Relaxed structures from a DFT study of randomly placed Si vacancies in CoSi2 (Fm-3m); 12.1 per 100 lattice sites, or 18% of the Si sites

They can include metastable forms, forms that only their symmetry keeps from distorting, and reference structures, such as a clean host or a free molecule. Many lattices were held, and may come from another functional. Learned potentials proposed many of the starting structures, and made any amorphous part.

A periodic cell (69 Co and 113 Si atoms), relaxed in PBEsol with the lattice free:
182
Lattice="5.2417 -7.4721 7.3387 -10.3812 -7.6474 -2.6891 8.0449 -8.0762 -10.5084" pbc="T T T"
Si -1.265 -14.626 -12.024
Co 5.651 -10.158 -10.853
Co 2.917 -13.117 -10.843
Co -0.066 -15.894 -10.505
Si -3.715 -14.42 -9.467
Si 1.493 -14.304 -9.499
Si -1.092 -14.021 -9.527
Si 1.659 -11.703 -9.433
Si 4.394 -11.596 -9.429
Si 1.612 -16.819 -9.328
Si 4.127 -14.157 -9.318
Si -3.334 -11.898 -9.141
Si 6.747 -9.493 -9.013
Co -0.233 -17.604 -8.39
Co -2.127 -15.749 -8.401
Co 2.955 -10.274 -8.14
Co -4.858 -13.136 -7.965
Co 5.207 -8.068 -8.002
Co 0.492 -13.147 -7.933
Co 5.384 -13.102 -7.893
Co -2.492 -10.231 -7.937
Co 2.678 -15.313 -7.846
Co 8.281 -9.919 -7.399
Si -1.26 -14.137 -7.008
Si 1.396 -17.041 -6.871
Si 9.257 -11.793 -6.919
Si 3.802 -19.456 -6.755
Si 3.894 -16.949 -6.849
Si -3.62 -14.712 -6.792
Si 6.803 -14.364 -6.791
Si -1.072 -11.671 -6.824
Si 4.087 -11.736 -6.838
Si -6.123 -11.637 -6.827
Si 1.549 -11.579 -6.81
Si 6.765 -11.722 -6.722
Si 4.05 -6.557 -6.663
Si -3.698 -11.642 -6.608
Si 1.55 -9.082 -6.599
Si -1.23 -16.657 -6.503
Si 4.013 -9.191 -6.484
Si -3.821 -9.129 -6.507
Si -1.07 -9.082 -6.541
Si 6.446 -9.244 -6.385
Co 2.646 -13.451 -6.151
Co 0.517 -15.126 -6.128
Co 5.13 -15.465 -5.714
Si 1.484 -19.755 -5.548
Co -2.485 -13.104 -5.467
Co 8.143 -13.114 -5.363
Co 2.771 -18.039 -5.252
Co 0.245 -10.482 -5.283
Co -2.473 -7.806 -5.252
Co 5.162 -10.68 -5.172
Co 2.805 -7.756 -5.201
Co -5.161 -10.512 -5.099
Si 6.79 -19.254 -4.704
Si 6.682 -16.634 -4.567
Si 9.127 -16.708 -4.53
Si 1.292 -16.481 -4.519
Si -1.061 -14.578 -4.467
Si 3.238 -11.834 -4.516
Si 4.365 -19.455 -4.378
Si 3.948 -14.164 -4.393
Si 6.378 -14.076 -4.352
Si 1.429 -14.064 -4.344
Si 9.234 -11.443 -4.328
Si 6.823 -11.669 -4.129
Si -3.894 -6.42 -4.071
Si 1.858 -3.846 -4.09
Si -1.082 -11.874 -4.045
Si -3.615 -11.755 -3.963
Si 1.44 -9.063 -3.969
Si -1.139 -9.173 -3.936
Si 4.053 -9.195 -3.93
Si -3.777 -9.126 -3.876
Si -6.413 -9.029 -3.916
Si -1.196 -6.45 -3.936
Si 1.58 -6.403 -3.874
Si -3.688 -14.227 -3.759
Si 4.245 -6.669 -3.849
Co 10.225 -13.334 -3.683
Co 2.574 -20.514 -3.605
Co 0.929 -18.401 -3.551
Co 8.037 -15.16 -3.367
Co 5.456 -17.892 -3.276
Co -5.602 -12.476 -3.264
Co 2.928 -15.719 -3.191
Co 5.009 -12.548 -3.174
Co 2.555 -10.615 -2.791
Co -0.079 -13.536 -2.743
Co -7.69 -10.471 -2.733
Co 7.835 -10.356 -2.659
Co -5.098 -7.67 -2.62
Co 0.181 -7.696 -2.645
Co -2.69 -5.186 -2.593
Co -2.381 -10.524 -2.481
Co 5.588 -8.205 -2.457
Co 3.071 -5.121 -2.544
Si -0.224 -16.769 -2.429
Co -1.859 -15.193 -2.444
Si 11.751 -14.424 -2.201
Si -0.711 -19.164 -2.058
Si 6.792 -16.456 -1.971
Si 4.129 -14.149 -1.872
Si 6.641 -13.79 -1.883
Si 9.545 -11.561 -1.928
Si 4.355 -16.659 -1.758
Si 1.74 -14.399 -1.825
Si 9.186 -14.061 -1.841
Si 1.003 -11.83 -1.755
Si -9.159 -9.19 -1.562
Si 1.423 -3.866 -1.598
Si -1.529 -12.418 -1.523
Si 3.831 -9.4 -1.493
Si -3.818 -3.609 -1.462
Si 1.36 -1.446 -1.455
Si 1.277 -9.251 -1.436
Si -3.815 -9.03 -1.372
Si -1.315 -8.835 -1.425
Si 4.144 -6.79 -1.374
Si -6.585 -6.496 -1.399
Si -1.082 -6.246 -1.371
Si -1.172 -3.693 -1.411
Si -6.135 -11.478 -1.336
Si -6.5 -9.015 -1.347
Si 1.542 -6.465 -1.324
Co -1.889 -17.537 -0.957
Co 5.69 -10.409 -0.873
Si 7.383 -8.991 -0.922
Co 0.123 -15.398 -0.668
Co 2.869 -12.693 -0.69
Co 8.022 -12.552 -0.616
Co 5.519 -15.198 -0.476
Co -0.308 -10.537 -0.257
Co -2.695 -7.346 -0.284
Co 0.275 -4.997 -0.079
Co 2.767 -8.021 -0.003
Co -5.024 -10.197 0.139
Co -2.406 -12.136 0.448
Si -3.809 -14.032 0.539
Si -1.144 -13.975 0.565
Si 4.215 -11.419 0.607
Si 1.464 -13.998 0.683
Si 1.627 -11.439 0.722
Si 4.163 -13.916 0.832
Si 6.751 -13.843 0.842
Si 6.87 -11.272 0.79
Si 4.773 -9.044 0.753
Si -1.064 -16.541 0.882
Si 1.059 -9.086 1.041
Si -1.491 -8.921 1.004
Si -4.015 -8.469 1.146
Si 4.046 -6.351 1.125
Si 1.372 -6.482 1.191
Si -1.262 -6.201 1.171
Si -6.774 -11.311 1.345
Si -4.435 -11.886 1.429
Co 0.039 -12.524 1.843
Co -2.47 -15.188 1.989
Co 2.964 -9.931 1.992
Co -3.057 -10.218 2.109
Co 5.466 -12.469 2.235
Co 2.571 -4.967 2.32
Co -0.016 -7.811 2.497
Co 4.898 -7.875 2.618
Co -5.884 -12.842 2.934
Si 6.893 -8.815 2.936
Si -1.402 -11.369 3.175
Si -3.912 -14.004 3.301
Si -1.18 -13.886 3.314
Si 1.338 -11.296 3.287
Si 3.831 -11.451 3.418
Si -1.758 -8.844 3.454
Si 1.823 -8.706 3.567
Si 1.291 -6.273 3.739
Si 3.817 -6.257 3.747
Co 5.449 -10.145 4.171
Co -0.008 -9.808 4.414
Co -2.597 -12.681 4.643
Si 4.19 -8.609 5.089
Co 2.589 -7.158 5.421
Co 4.977 -7.742 7.065

A periodic cell (69 Co and 113 Si atoms), relaxed in PBEsol with the lattice free:
182
Lattice="10.5599 -2.6724 7.8553 2.585 12.7157 -0.1411 -4.9478 2.3565 12.5448" pbc="T T T"
Co 2.028 7.688 0.794
Si 1.198 1.243 1.377
Si 1.045 3.832 1.561
Co 2.661 5.319 2.046
Co 2.569 9.796 2.342
Co 2.591 -0.228 2.488
Co -0.257 2.406 2.75
Si 3.396 3.861 3.609
Si 6.62 11.306 3.597
Si 3.982 1.288 3.665
Si 4.024 6.193 3.741
Si 4.14 8.748 3.661
Si 1.329 11.154 3.715
Si 3.927 11.22 3.718
Si -1.369 0.819 3.763
Si 1.44 6.225 3.828
Si 6.611 8.557 3.79
Si 1.363 1.178 3.898
Si 6.511 5.913 4.012
Si 1.236 8.777 4.065
Co 5.545 0.067 4.82
Co 2.862 7.607 5.079
Co 5.468 10.049 5.063
Co 2.551 12.458 5.09
Co 2.746 2.532 5.204
Co 7.823 7.29 5.244
Co 4.893 4.595 5.285
Co -0.12 5.676 5.316
Co 0.439 10.645 5.686
Si 6.692 11.61 6.071
Si -1.168 1.381 6.243
Si 6.891 1.37 6.228
Si 4.408 1.486 6.197
Si 1.361 3.966 6.246
Si -1.229 3.996 6.252
Si 4.107 11.433 6.274
Si 6.526 -1.397 6.384
Si 1.308 1.258 6.357
Si 1.682 6.321 6.43
Si 4.246 6.431 6.438
Si 9.096 8.696 6.375
Si 4.136 8.928 6.389
Si 9.204 5.983 6.541
Si 1.62 8.923 6.475
Si 6.612 5.839 6.628
Co 0.309 12.53 7.311
Co 0.092 7.513 7.417
Co 7.547 9.925 7.415
Co 2.932 0.279 7.541
Co 8.002 4.262 7.521
Co 0.055 2.671 7.625
Co 5.426 2.987 7.554
Co 3.034 4.98 7.619
Co 5.598 7.793 7.715
Co 2.554 10.478 7.77
Co 7.737 -0.238 7.906
Co 10.002 2.441 7.857
Co 10.104 7.602 8.081
Si -1.392 8.918 8.397
Si -1.137 11.332 8.45
Si 6.843 11.66 8.639
Si 6.863 1.698 8.707
Si 4.383 11.444 8.706
Si -1.148 1.212 8.836
Si 3.922 8.967 8.823
Si 9.155 10.825 8.804
Si 1.478 1.344 8.941
Si 4.238 1.485 8.913
Si -1.379 3.871 8.858
Si -1.252 6.44 8.85
Si 1.55 6.363 8.877
Si 11.957 8.594 8.947
Si 1.527 3.834 8.972
Si 4.32 6.416 9.018
Si 7.539 8.331 9.011
Si 1.144 8.926 8.976
Si 9.147 -1.629 9.118
Si 6.557 4.143 9.138
Si 9.14 0.905 9.189
Si 4.139 3.936 9.235
Si 8.766 5.359 9.208
Si 1.083 11.365 9.298
Si 10.957 3.665 9.475
Co 5.83 9.866 9.609
Si 11.056 6.275 9.659
Co 8.494 2.974 9.88
Co 5.798 0.087 10.009
Co 2.865 12.461 9.982
Co 0.092 5.126 10.133
Co -2.694 2.396 10.207
Co -2.467 8.02 10.177
Co 10.341 9.511 10.21
Co -0.522 10.087 10.243
Co 8.987 7.256 10.261
Co 2.671 7.819 10.288
Co 2.781 2.558 10.426
Co 5.487 5.087 10.742
Si 7.103 6.626 11.056
Si 6.895 11.149 11.148
Si -1.053 13.242 11.099
Si 4.712 8.569 11.22
Si 4.351 11.116 11.189
Si -1.059 1.163 11.286
Si 7.012 1.539 11.344
Co 9.894 4.841 11.253
Si -1.164 3.766 11.355
Si -3.796 3.958 11.372
Si 9.289 11.188 11.39
Si 1.718 0.921 11.466
Si 4.423 1.218 11.502
Si 3.649 6.175 11.458
Si -1.258 6.501 11.462
Si 1.196 6.54 11.467
Si 9.592 1.681 11.588
Si 7.449 4.047 11.631
Si 1.071 9.135 11.601
Si 4.07 3.668 11.859
Si 9.156 8.588 12.143
Si -1.414 8.967 12.051
Co 0.587 12.009 12.086
Co 2.093 4.603 12.299
Co -2.254 14.935 12.269
Co 3.131 9.644 12.407
Co 8.25 -0.033 12.5
Co 0.414 2.466 12.503
Co 5.496 6.82 12.56
Co 5.775 12.454 12.595
Co -2.434 5.16 12.78
Co 5.85 2.816 12.863
Co 7.79 10.33 13.035
Co -0.037 7.574 13.142
Si 9.749 5.944 13.413
Si 6.736 8.457 13.398
Co 8.39 4.151 13.644
Si -0.86 10.978 13.583
Si -0.973 13.479 13.583
Si 1.633 13.559 13.559
Si -1.217 3.469 13.735
Si 4.396 11.02 13.666
Si 4.025 5.471 13.82
Si 1.64 1.004 13.911
Si 1.571 6.116 13.882
Si 7.282 6.092 13.868
Si 4.298 8.25 13.855
Si 9.58 11.294 13.873
Si 6.81 1.104 13.963
Si 4.232 1.356 14.045
Si 1.919 8.497 13.96
Si 1.356 3.622 14.264
Co 8.649 7.761 14.415
Co 5.952 4.524 14.627
Co -0.306 5.276 14.584
Co 2.843 12.14 14.822
Co 0.41 9.684 14.936
Co 5.657 9.714 14.948
Co 5.459 -0.286 15.179
Co 7.888 2.548 15.345
Co 3.051 6.909 15.357
Co 2.639 2.363 15.48
Si 4.494 3.44 15.867
Si 7.022 8.289 16.005
Si 4.968 5.96 16.164
Si 4.195 10.902 16.279
Si 6.853 10.961 16.346
Si 1.567 0.674 16.378
Si 1.209 5.76 16.353
Si 9.336 11.143 16.439
Si 4.361 8.435 16.47
Si 4.149 0.976 16.564
Si 6.656 1.118 16.613
Si 6.823 4.01 16.691
Co 3.057 4.682 17.018
Co 5.499 12.247 17.621
Co 5.978 7.323 17.747
Co 7.933 9.443 17.785
Co 5.34 2.569 17.875
Si 4.357 5.757 18.485
Si 6.746 11.004 18.989
Si 4.194 0.946 19.099
Si 6.729 3.756 19.268
Si 6.762 8.61 19.532
Si 6.664 6.169 19.561
